Relaxed structures from a DFT study of a neutral Ge atom on Si's site in H-covered Si(001)-2×1, strained by +1.5% in its plane

They can include metastable forms and reference structures, such as a clean host or a free molecule. Learned potentials proposed many of the starting structures, and made any amorphous part.

A slab (GeH48Si223), relaxed in r2SCAN+rVV10 with the first 64 atoms held:
272
Lattice="15.6054 0 0 0 15.6054 0 0 0 32.5" pbc="T T F"
H 1.144 1.951 6
H 2.758 1.951 6
H 5.045 1.951 6
H 6.659 1.951 6
H 8.946 1.951 6
H 10.56 1.951 6
H 12.848 1.951 6
H 14.462 1.951 6
H 1.144 5.852 6
H 2.758 5.852 6
H 5.045 5.852 6
H 6.659 5.852 6
H 8.946 5.852 6
H 10.56 5.852 6
H 12.848 5.852 6
H 14.462 5.852 6
H 1.144 9.753 6
H 2.758 9.753 6
H 5.045 9.753 6
H 6.659 9.753 6
H 8.946 9.753 6
H 10.56 9.753 6
H 12.848 9.753 6
H 14.462 9.753 6
H 1.144 13.655 6
H 2.758 13.655 6
H 5.045 13.655 6
H 6.659 13.655 6
H 8.946 13.655 6
H 10.56 13.655 6
H 12.848 13.655 6
H 14.462 13.655 6
Si 0 1.951 6.955
Si 3.901 1.951 6.955
Si 7.803 1.951 6.955
Si 11.704 1.951 6.955
Si 0 5.852 6.955
Si 3.901 5.852 6.955
Si 7.803 5.852 6.955
Si 11.704 5.852 6.955
Si 0 9.753 6.955
Si 3.901 9.753 6.955
Si 7.803 9.753 6.955
Si 11.704 9.753 6.955
Si 0 13.655 6.955
Si 3.901 13.655 6.955
Si 7.803 13.655 6.955
Si 11.704 13.655 6.955
Si 0 0 8.3
Si 3.901 0 8.3
Si 7.803 0 8.3
Si 11.704 0 8.3
Si 0 3.901 8.3
Si 3.901 3.901 8.3
Si 7.803 3.901 8.3
Si 11.704 3.901 8.3
Si 0 7.803 8.3
Si 3.901 7.803 8.3
Si 7.803 7.803 8.3
Si 11.704 7.803 8.3
Si 0 11.704 8.3
Si 3.901 11.704 8.3
Si 7.803 11.704 8.3
Si 11.704 11.704 8.3
Si 1.951 0 9.639
Si 5.852 0 9.646
Si 9.753 0 9.639
Si 13.655 0 9.646
Si 1.951 3.901 9.639
Si 5.852 3.901 9.646
Si 9.753 3.901 9.639
Si 13.655 3.901 9.646
Si 1.951 7.803 9.639
Si 5.852 7.803 9.646
Si 9.753 7.803 9.639
Si 13.655 7.803 9.646
Si 1.951 11.704 9.639
Si 5.852 11.704 9.646
Si 9.753 11.704 9.639
Si 13.655 11.704 9.646
Si 1.951 1.951 10.98
Si 5.852 1.951 10.992
Si 9.753 1.951 10.98
Si 13.655 1.951 10.992
Si 1.951 5.852 10.98
Si 5.852 5.852 10.992
Si 9.753 5.852 10.98
Si 13.655 5.852 10.992
Si 1.951 9.753 10.98
Si 5.852 9.753 10.992
Si 9.753 9.753 10.98
Si 13.655 9.753 10.992
Si 1.951 13.655 10.98
Si 5.852 13.655 10.992
Si 9.753 13.655 10.98
Si 13.655 13.655 10.992
Si 0.007 1.951 12.329
Si 3.894 1.951 12.329
Si 7.81 1.951 12.329
Si 11.697 1.951 12.329
Si 0.007 5.852 12.329
Si 3.894 5.852 12.329
Si 7.81 5.852 12.329
Si 11.697 5.852 12.329
Si 0.007 9.753 12.329
Si 3.894 9.754 12.329
Si 7.81 9.753 12.329
Si 11.697 9.754 12.329
Si 0.007 13.654 12.329
Si 3.894 13.655 12.329
Si 7.81 13.654 12.329
Si 11.697 13.655 12.329
Si 0.011 0 13.672
Si 3.891 0 13.673
Si 7.813 0 13.673
Si 11.693 0 13.673
Si 0.011 3.901 13.673
Si 3.891 3.902 13.673
Si 7.813 3.901 13.673
Si 11.693 3.902 13.673
Si 0.011 7.802 13.673
Si 3.891 7.803 13.673
Si 7.813 7.803 13.673
Si 11.693 7.803 13.673
Si 0.01 11.703 13.673
Si 3.891 11.704 13.673
Si 7.813 11.704 13.673
Si 11.693 11.704 13.673
Si 1.951 0 15.039
Si 5.852 0 14.994
Si 9.753 0 15.04
Si 13.655 0 14.993
Si 1.951 3.902 15.04
Si 5.852 3.902 14.994
Si 9.753 3.902 15.04
Si 13.655 3.902 14.994
Si 1.951 7.803 15.04
Si 5.852 7.803 14.994
Si 9.753 7.803 15.04
Si 13.655 7.803 14.994
Si 1.951 11.704 15.04
Si 5.852 11.704 14.994
Si 9.753 11.704 15.04
Si 13.654 11.703 14.994
Si 5.852 1.951 16.327
Si 13.655 1.951 16.326
Si 5.852 5.852 16.328
Si 13.654 5.853 16.328
Si 5.852 9.753 16.328
Si 13.654 9.753 16.328
Si 5.852 13.655 16.327
Si 13.655 13.655 16.327
Si 1.951 1.95 16.392
Si 9.754 1.951 16.393
Si 1.951 5.852 16.394
Si 9.753 5.852 16.394
Si 1.951 9.753 16.394
Si 9.753 9.753 16.394
Si 1.951 13.655 16.392
Si 9.753 13.655 16.393
Si 3.937 1.95 17.703
Si 7.768 1.951 17.704
Si 11.74 1.951 17.703
Si 15.57 1.95 17.703
Si 3.937 5.852 17.704
Si 7.767 5.852 17.705
Si 11.739 5.853 17.705
Si 15.57 5.852 17.704
Si 3.937 9.753 17.704
Si 7.767 9.753 17.705
Si 11.739 9.753 17.705
Si 15.57 9.753 17.704
Si 3.936 13.655 17.703
Si 7.767 13.654 17.704
Si 11.74 13.655 17.703
Si 15.57 13.655 17.703
Si 3.95 0 19.047
Si 7.753 0 19.048
Si 11.754 0 19.047
Si 15.556 0 19.047
Si 3.951 3.901 19.047
Si 7.754 3.902 19.049
Si 11.754 3.901 19.047
Si 15.556 3.901 19.047
Si 3.951 7.803 19.05
Si 7.753 7.803 19.05
Si 15.555 7.803 19.049
Si 3.951 11.705 19.047
Si 7.754 11.704 19.049
Si 11.754 11.705 19.047
Si 15.556 11.705 19.047
Si 11.751 7.803 19.051
Si 1.951 0 20.284
Si 9.754 0 20.283
Si 1.951 3.901 20.284
Si 9.755 3.901 20.286
Si 1.95 7.803 20.285
Si 9.751 7.803 20.29
Si 1.951 11.704 20.284
Si 9.755 11.704 20.286
Si 5.851 0 20.493
Si 13.655 0 20.494
Si 5.851 3.9 20.493
Si 13.656 3.9 20.493
Si 5.853 7.803 20.497
Si 13.654 7.803 20.496
Si 5.851 11.706 20.493
Si 13.656 11.705 20.493
Si 9.754 1.95 21.587
Si 1.951 1.951 21.587
Si 1.95 5.851 21.587
Si 9.752 5.851 21.592
Si 1.95 9.754 21.587
Si 9.752 9.755 21.592
Si 1.951 13.655 21.587
Si 9.754 13.656 21.587
Si 5.851 1.95 21.879
Si 13.655 1.95 21.879
Si 5.85 5.849 21.879
Si 13.655 5.85 21.878
Si 5.85 9.756 21.879
Si 13.655 9.756 21.878
Si 5.851 13.656 21.879
Si 13.655 13.655 21.879
Si 7.926 1.945 23.083
Si 11.582 1.95 23.084
Si 0.123 1.95 23.085
Si 3.778 1.95 23.085
Si 7.921 5.829 23.083
Si 11.584 5.849 23.087
Si 0.122 5.851 23.085
Si 3.777 5.851 23.085
Si 0.122 9.754 23.085
Si 3.777 9.754 23.085
Si 7.921 9.776 23.083
Si 11.583 9.756 23.087
Si 0.123 13.655 23.084
Si 3.778 13.655 23.085
Si 7.926 13.66 23.083
Si 11.582 13.655 23.085
Si 0.744 0 24.283
Si 3.156 0 24.283
Si 8.548 0 24.283
Si 10.96 0 24.283
Si 0.744 3.901 24.283
Si 3.156 3.901 24.283
Si 8.546 3.889 24.285
Si 10.958 3.898 24.285
Si 0.744 7.803 24.282
Si 3.156 7.803 24.282
Ge 8.543 7.803 24.318
Si 10.993 7.803 24.29
Si 0.744 11.705 24.283
Si 3.156 11.705 24.283
Si 8.546 11.716 24.285
Si 10.958 11.707 24.285
H 0.227 0 25.684
H 3.673 0 25.684
H 8.03 -0.001 25.684
H 11.477 0 25.684
H 0.227 3.9 25.684
H 3.673 3.9 25.684
H 8.027 3.89 25.685
H 11.475 3.896 25.686
H 0.227 7.802 25.683
H 3.672 7.803 25.684
H 11.519 7.803 25.687
H 0.227 11.705 25.684
H 3.673 11.705 25.684
H 8.028 11.714 25.686
H 11.475 11.709 25.686
H 8.011 7.802 25.76

A slab (GeH48Si223), relaxed in r2SCAN+rVV10 with the first 64 atoms held:
272
Lattice="15.6054 0 0 0 15.6054 0 0 0 32.5" pbc="T T F"
H 1.144 1.951 6
H 2.758 1.951 6
H 5.045 1.951 6
H 6.659 1.951 6
H 8.946 1.951 6
H 10.56 1.951 6
H 12.848 1.951 6
H 14.462 1.951 6
H 1.144 5.852 6
H 2.758 5.852 6
H 5.045 5.852 6
H 6.659 5.852 6
H 8.946 5.852 6
H 10.56 5.852 6
H 12.848 5.852 6
H 14.462 5.852 6
H 1.144 9.753 6
H 2.758 9.753 6
H 5.045 9.753 6
H 6.659 9.753 6
H 8.946 9.753 6
H 10.56 9.753 6
H 12.848 9.753 6
H 14.462 9.753 6
H 1.144 13.655 6
H 2.758 13.655 6
H 5.045 13.655 6
H 6.659 13.655 6
H 8.946 13.655 6
H 10.56 13.655 6
H 12.848 13.655 6
H 14.462 13.655 6
Si 0 1.951 6.955
Si 3.901 1.951 6.955
Si 7.803 1.951 6.955
Si 11.704 1.951 6.955
Si 0 5.852 6.955
Si 3.901 5.852 6.955
Si 7.803 5.852 6.955
Si 11.704 5.852 6.955
Si 0 9.753 6.955
Si 3.901 9.753 6.955
Si 7.803 9.753 6.955
Si 11.704 9.753 6.955
Si 0 13.655 6.955
Si 3.901 13.655 6.955
Si 7.803 13.655 6.955
Si 11.704 13.655 6.955
Si 0 0 8.3
Si 3.901 0 8.3
Si 7.803 0 8.3
Si 11.704 0 8.3
Si 0 3.901 8.3
Si 3.901 3.901 8.3
Si 7.803 3.901 8.3
Si 11.704 3.901 8.3
Si 0 7.803 8.3
Si 3.901 7.803 8.3
Si 7.803 7.803 8.3
Si 11.704 7.803 8.3
Si 0 11.704 8.3
Si 3.901 11.704 8.3
Si 7.803 11.704 8.3
Si 11.704 11.704 8.3
Si 1.951 0 9.639
Si 5.852 0 9.646
Si 9.753 0 9.639
Si 13.655 0 9.646
Si 1.951 3.901 9.639
Si 5.852 3.901 9.646
Si 9.753 3.901 9.639
Si 13.655 3.901 9.646
Si 1.951 7.803 9.639
Si 5.852 7.803 9.646
Si 9.753 7.803 9.639
Si 13.655 7.803 9.646
Si 1.951 11.704 9.639
Si 5.852 11.704 9.646
Si 9.753 11.704 9.639
Si 13.655 11.704 9.646
Si 1.951 1.951 10.98
Si 5.852 1.951 10.992
Si 9.753 1.951 10.98
Si 13.655 1.951 10.992
Si 1.951 5.852 10.98
Si 5.852 5.852 10.992
Si 9.753 5.852 10.98
Si 13.655 5.852 10.992
Si 1.951 9.753 10.98
Si 5.852 9.753 10.992
Si 9.753 9.753 10.98
Si 13.654 9.753 10.992
Si 1.951 13.655 10.98
Si 5.852 13.655 10.992
Si 9.753 13.655 10.98
Si 13.654 13.655 10.991
Si 0.007 1.95 12.329
Si 3.894 1.951 12.329
Si 7.81 1.951 12.329
Si 11.697 1.951 12.329
Si 0.007 5.852 12.329
Si 3.894 5.852 12.329
Si 7.81 5.852 12.329
Si 11.697 5.852 12.329
Si 0.007 9.753 12.329
Si 3.894 9.754 12.329
Si 7.81 9.753 12.329
Si 11.697 9.754 12.329
Si 0.007 13.654 12.328
Si 3.894 13.655 12.329
Si 7.81 13.655 12.329
Si 11.696 13.655 12.329
Si 0.011 -0.001 13.672
Si 3.891 0.001 13.673
Si 7.813 0 13.673
Si 11.693 0 13.673
Si 0.011 3.901 13.673
Si 3.891 3.902 13.673
Si 7.813 3.901 13.673
Si 11.693 3.902 13.673
Si 0.011 7.802 13.673
Si 3.891 7.803 13.673
Si 7.813 7.802 13.673
Si 11.693 7.803 13.673
Si 0.01 11.704 13.672
Si 3.891 11.704 13.673
Si 7.813 11.704 13.673
Si 11.693 11.704 13.673
Si 1.951 0 15.039
Si 5.852 0 14.994
Si 9.753 0 15.04
Si 13.655 0 14.993
Si 1.951 3.901 15.039
Si 5.852 3.902 14.994
Si 9.753 3.902 15.04
Si 13.655 3.901 14.993
Si 1.951 7.803 15.039
Si 5.852 7.803 14.994
Si 9.753 7.803 15.04
Si 13.655 7.803 14.993
Si 1.951 11.705 15.039
Si 5.852 11.704 14.994
Si 9.753 11.704 15.04
Si 13.655 11.704 14.993
Si 5.852 1.951 16.328
Si 13.655 1.95 16.326
Si 5.852 5.852 16.328
Si 13.654 5.852 16.327
Si 5.853 9.753 16.328
Si 13.655 9.754 16.326
Si 5.853 13.655 16.328
Si 13.655 13.655 16.327
Si 1.95 1.95 16.392
Si 9.753 1.951 16.394
Si 1.951 5.852 16.393
Si 9.753 5.852 16.395
Si 1.95 9.754 16.392
Si 9.753 9.753 16.394
Si 1.952 13.655 16.393
Si 9.753 13.655 16.394
Si 3.936 1.949 17.702
Si 7.767 1.952 17.706
Si 11.74 1.95 17.703
Si 15.57 1.951 17.703
Si 3.937 5.852 17.704
Si 7.767 5.852 17.706
Si 11.74 5.852 17.705
Si 15.57 5.852 17.704
Si 3.936 9.755 17.702
Si 7.767 9.752 17.706
Si 11.74 9.754 17.703
Si 15.569 9.754 17.703
Si 3.938 13.655 17.705
Si 7.767 13.655 17.706
Si 11.74 13.655 17.704
Si 15.571 13.655 17.703
Si 3.952 0 19.049
Si 7.754 0.001 19.05
Si 11.754 0 19.047
Si 15.557 0 19.046
Si 3.948 3.899 19.046
Si 11.754 3.9 19.047
Si 15.554 3.901 19.047
Si 3.948 7.805 19.046
Si 11.754 7.804 19.047
Si 15.554 7.803 19.047
Si 3.952 11.704 19.049
Si 7.754 11.704 19.05
Si 11.754 11.704 19.047
Si 15.557 11.704 19.046
Si 7.753 3.903 19.052
Si 7.753 7.802 19.051
Si 1.951 0 20.285
Si 9.755 0.001 20.285
Si 1.949 3.9 20.284
Si 9.755 3.901 20.287
Si 1.949 7.803 20.284
Si 9.755 7.803 20.287
Si 1.951 11.704 20.285
Si 9.755 11.703 20.285
Si 5.853 0.001 20.497
Si 13.656 -0.001 20.492
Si 5.848 3.899 20.493
Si 13.654 3.901 20.495
Si 5.847 7.805 20.494
Si 13.654 7.803 20.495
Si 5.853 11.703 20.497
Si 13.656 11.705 20.492
Si 1.951 1.951 21.588
Si 9.756 1.951 21.591
Si 1.942 5.852 21.586
Si 9.768 5.852 21.585
Si 1.951 9.754 21.588
Si 9.756 9.754 21.591
Si 1.952 13.655 21.587
Si 9.755 13.655 21.587
Si 13.657 1.949 21.877
Si 5.853 1.952 21.884
Si 5.822 5.852 21.868
Si 13.653 5.852 21.881
Si 5.853 9.753 21.884
Si 13.657 9.755 21.877
Si 5.853 13.655 21.88
Si 13.656 13.655 21.878
Si 0.123 1.949 23.084
Si 7.929 1.943 23.09
Si 11.587 1.948 23.085
Si 3.778 1.951 23.087
Si 0.119 5.852 23.086
Si 3.764 5.852 23.084
Ge 7.909 5.852 23.113
Si 11.583 5.852 23.09
Si 0.123 9.754 23.084
Si 3.778 9.753 23.087
Si 7.929 9.761 23.09
Si 11.587 9.756 23.085
Si 0.124 13.655 23.084
Si 3.779 13.655 23.086
Si 7.928 13.654 23.084
Si 11.584 13.655 23.083
Si 0.744 -0.001 24.283
Si 3.156 0 24.284
Si 0.74 3.9 24.283
Si 3.152 3.901 24.284
Si 8.564 3.867 24.313
Si 10.972 3.895 24.289
Si 0.74 7.803 24.283
Si 3.151 7.803 24.284
Si 8.564 7.837 24.313
Si 10.973 7.809 24.289
Si 0.744 11.704 24.283
Si 3.156 11.704 24.284
Si 8.551 11.71 24.284
Si 10.963 11.706 24.283
Si 8.551 15.599 24.284
Si 10.963 15.603 24.283
H 0.227 -0.001 25.684
H 3.672 -0.001 25.685
H 0.222 3.899 25.684
H 3.67 3.904 25.685
H 8.055 3.86 25.716
H 11.502 3.896 25.685
H 0.222 7.804 25.684
H 3.669 7.8 25.684
H 8.055 7.844 25.716
H 11.502 7.808 25.685
H 0.227 11.704 25.684
H 3.672 11.705 25.685
H 8.034 11.709 25.685
H 11.481 11.707 25.684
H 8.034 15.599 25.685
H 11.48 15.602 25.684

A slab (GeH48Si223), relaxed in r2SCAN+rVV10 with the first 64 atoms held:
272
Lattice="15.6054 0 0 0 15.6054 0 0 0 32.5" pbc="T T F"
H 1.144 1.951 6
H 2.758 1.951 6
H 5.045 1.951 6
H 6.659 1.951 6
H 8.946 1.951 6
H 10.56 1.951 6
H 12.848 1.951 6
H 14.462 1.951 6
H 1.144 5.852 6
H 2.758 5.852 6
H 5.045 5.852 6
H 6.659 5.852 6
H 8.946 5.852 6
H 10.56 5.852 6
H 12.848 5.852 6
H 14.462 5.852 6
H 1.144 9.753 6
H 2.758 9.753 6
H 5.045 9.753 6
H 6.659 9.753 6
H 8.946 9.753 6
H 10.56 9.753 6
H 12.848 9.753 6
H 14.462 9.753 6
H 1.144 13.655 6
H 2.758 13.655 6
H 5.045 13.655 6
H 6.659 13.655 6
H 8.946 13.655 6
H 10.56 13.655 6
H 12.848 13.655 6
H 14.462 13.655 6
Si 0 1.951 6.955
Si 3.901 1.951 6.955
Si 7.803 1.951 6.955
Si 11.704 1.951 6.955
Si 0 5.852 6.955
Si 3.901 5.852 6.955
Si 7.803 5.852 6.955
Si 11.704 5.852 6.955
Si 0 9.753 6.955
Si 3.901 9.753 6.955
Si 7.803 9.753 6.955
Si 11.704 9.753 6.955
Si 0 13.655 6.955
Si 3.901 13.655 6.955
Si 7.803 13.655 6.955
Si 11.704 13.655 6.955
Si 0 0 8.3
Si 3.901 0 8.3
Si 7.803 0 8.3
Si 11.704 0 8.3
Si 0 3.901 8.3
Si 3.901 3.901 8.3
Si 7.803 3.901 8.3
Si 11.704 3.901 8.3
Si 0 7.803 8.3
Si 3.901 7.803 8.3
Si 7.803 7.803 8.3
Si 11.704 7.803 8.3
Si 0 11.704 8.3
Si 3.901 11.704 8.3
Si 7.803 11.704 8.3
Si 11.704 11.704 8.3
Si 1.951 0 9.639
Si 5.852 0 9.646
Si 9.753 0 9.639
Si 13.655 0 9.645
Si 1.951 3.901 9.639
Si 5.852 3.901 9.646
Si 9.753 3.901 9.639
Si 13.655 3.901 9.646
Si 1.951 7.803 9.639
Si 5.852 7.803 9.646
Si 9.753 7.803 9.639
Si 13.655 7.803 9.646
Si 1.951 11.704 9.639
Si 5.852 11.704 9.646
Si 9.753 11.704 9.639
Si 13.655 11.704 9.646
Si 1.951 1.951 10.98
Si 5.852 1.951 10.992
Si 9.753 1.951 10.98
Si 13.655 1.951 10.992
Si 1.951 5.852 10.98
Si 5.852 5.852 10.992
Si 9.753 5.852 10.98
Si 13.655 5.852 10.992
Si 1.951 9.753 10.98
Si 5.852 9.753 10.992
Si 9.753 9.753 10.98
Si 13.655 9.753 10.992
Si 1.951 13.655 10.98
Si 5.852 13.655 10.991
Si 9.753 13.655 10.98
Si 13.655 13.655 10.991
Si 0.007 1.951 12.329
Si 3.894 1.951 12.329
Si 7.81 1.951 12.329
Si 11.697 1.951 12.329
Si 0.007 5.852 12.329
Si 3.894 5.852 12.329
Si 7.81 5.852 12.329
Si 11.697 5.852 12.329
Si 0.007 9.753 12.329
Si 3.894 9.754 12.329
Si 7.81 9.753 12.329
Si 11.697 9.753 12.329
Si 0.007 13.654 12.328
Si 3.894 13.655 12.329
Si 7.81 13.655 12.329
Si 11.697 13.655 12.328
Si 0.01 -0.001 13.672
Si 3.891 0 13.673
Si 7.813 0 13.673
Si 11.694 0 13.672
Si 0.011 3.901 13.673
Si 3.891 3.902 13.673
Si 7.813 3.901 13.673
Si 11.694 3.902 13.673
Si 0.011 7.802 13.673
Si 3.891 7.803 13.673
Si 7.813 7.803 13.673
Si 11.693 7.803 13.673
Si 0.01 11.704 13.672
Si 3.891 11.704 13.673
Si 7.813 11.704 13.673
Si 11.694 11.705 13.672
Si 1.95 -0.001 15.038
Si 5.852 0 14.994
Si 9.754 -0.001 15.039
Si 13.655 0 14.994
Si 1.951 3.902 15.04
Si 5.852 3.901 14.994
Si 9.753 3.902 15.04
Si 13.655 3.902 14.994
Si 1.951 7.803 15.04
Si 5.852 7.803 14.994
Si 9.753 7.803 15.04
Si 13.655 7.803 14.994
Si 1.95 11.705 15.038
Si 5.852 11.704 14.994
Si 9.754 11.705 15.038
Si 13.655 11.704 14.994
Si 5.852 1.951 16.328
Si 13.655 1.951 16.328
Si 5.852 5.852 16.328
Si 13.655 5.852 16.328
Si 5.852 9.754 16.328
Si 13.655 9.753 16.328
Si 5.852 13.655 16.328
Si 13.655 13.655 16.327
Si 1.95 1.949 16.392
Si 9.755 1.949 16.392
Si 1.952 5.852 16.395
Si 9.753 5.852 16.395
Si 1.95 9.755 16.392
Si 9.755 9.755 16.392
Si 1.951 13.655 16.393
Si 9.753 13.655 16.393
Si 3.935 1.948 17.702
Si 7.77 1.949 17.702
Si 11.739 1.951 17.704
Si 15.57 1.951 17.704
Si 3.938 5.852 17.706
Si 7.766 5.852 17.706
Si 11.739 5.852 17.705
Si 15.57 5.852 17.705
Si 3.934 9.756 17.702
Si 7.77 9.756 17.702
Si 11.739 9.753 17.704
Si 15.57 9.753 17.704
Si 3.937 13.655 17.706
Si 7.767 13.655 17.706
Si 11.739 13.655 17.703
Si 15.571 13.655 17.703
Si 3.951 0 19.05
Si 7.753 0 19.05
Si 11.753 0 19.047
Si 15.557 0 19.047
Si 3.948 3.898 19.046
Si 7.756 3.898 19.046
Si 11.753 3.901 19.049
Si 15.557 3.902 19.049
Si 3.948 7.806 19.046
Si 7.756 7.806 19.046
Si 11.753 7.803 19.049
Si 15.557 7.803 19.049
Si 3.951 11.704 19.05
Si 7.753 11.704 19.05
Si 11.753 11.704 19.047
Si 15.557 11.704 19.047
Si 1.95 0 20.286
Si 9.754 0 20.286
Si 1.95 3.902 20.289
Si 9.754 3.902 20.289
Si 1.95 7.802 20.289
Si 9.754 7.802 20.289
Si 1.95 11.704 20.286
Si 9.754 11.704 20.286
Si 13.655 -0.002 20.492
Si 5.852 3.876 20.481
Si 13.655 3.901 20.494
Si 5.852 7.829 20.482
Si 13.655 7.803 20.494
Si 5.852 11.707 20.498
Si 13.655 11.705 20.492
Si 5.852 15.603 20.498
Si 1.949 1.951 21.59
Si 9.755 1.951 21.59
Si 1.944 5.852 21.595
Si 9.761 5.852 21.595
Si 1.949 9.753 21.59
Si 9.755 9.754 21.59
Si 1.951 13.655 21.588
Si 9.754 13.655 21.589
Si 5.852 1.945 21.885
Si 13.655 1.948 21.876
Ge 5.852 5.852 21.896
Si 13.655 5.852 21.88
Si 5.852 9.759 21.885
Si 13.655 9.756 21.876
Si 5.852 13.655 21.882
Si 13.655 13.655 21.878
Si 0.119 1.948 23.084
Si 11.585 1.948 23.084
Si 3.775 1.952 23.089
Si 7.929 1.952 23.09
Si 0.116 5.852 23.089
Si 3.746 5.852 23.116
Si 7.958 5.852 23.116
Si 11.588 5.852 23.089
Si 0.119 9.756 23.084
Si 3.775 9.752 23.089
Si 7.929 9.752 23.089
Si 11.585 9.756 23.084
Si 0.122 13.655 23.085
Si 3.778 13.655 23.087
Si 7.927 13.654 23.087
Si 11.582 13.655 23.085
Si 0.742 -0.001 24.284
Si 3.154 -0.001 24.285
Si 8.55 -0.001 24.285
Si 10.962 -0.001 24.284
Si 0.729 3.897 24.288
Si 3.14 3.893 24.3
Si 8.564 3.893 24.3
Si 10.975 3.897 24.288
Si 0.729 7.807 24.288
Si 3.14 7.811 24.299
Si 8.564 7.811 24.3
Si 10.975 7.807 24.288
Si 0.742 11.705 24.284
Si 3.154 11.705 24.284
Si 8.55 11.704 24.285
Si 10.962 11.705 24.284
H 0.225 -0.001 25.685
H 3.67 -0.001 25.686
H 11.479 -0.001 25.685
H 0.204 3.894 25.686
H 3.654 3.885 25.702
H 8.05 3.885 25.702
H 11.501 3.895 25.686
H 0.204 7.809 25.686
H 3.654 7.819 25.702
H 8.051 7.818 25.702
H 11.501 7.809 25.685
H 0.224 11.705 25.685
H 3.67 11.705 25.686
H 8.034 11.704 25.687
H 11.48 11.705 25.684
H 8.034 15.604 25.687
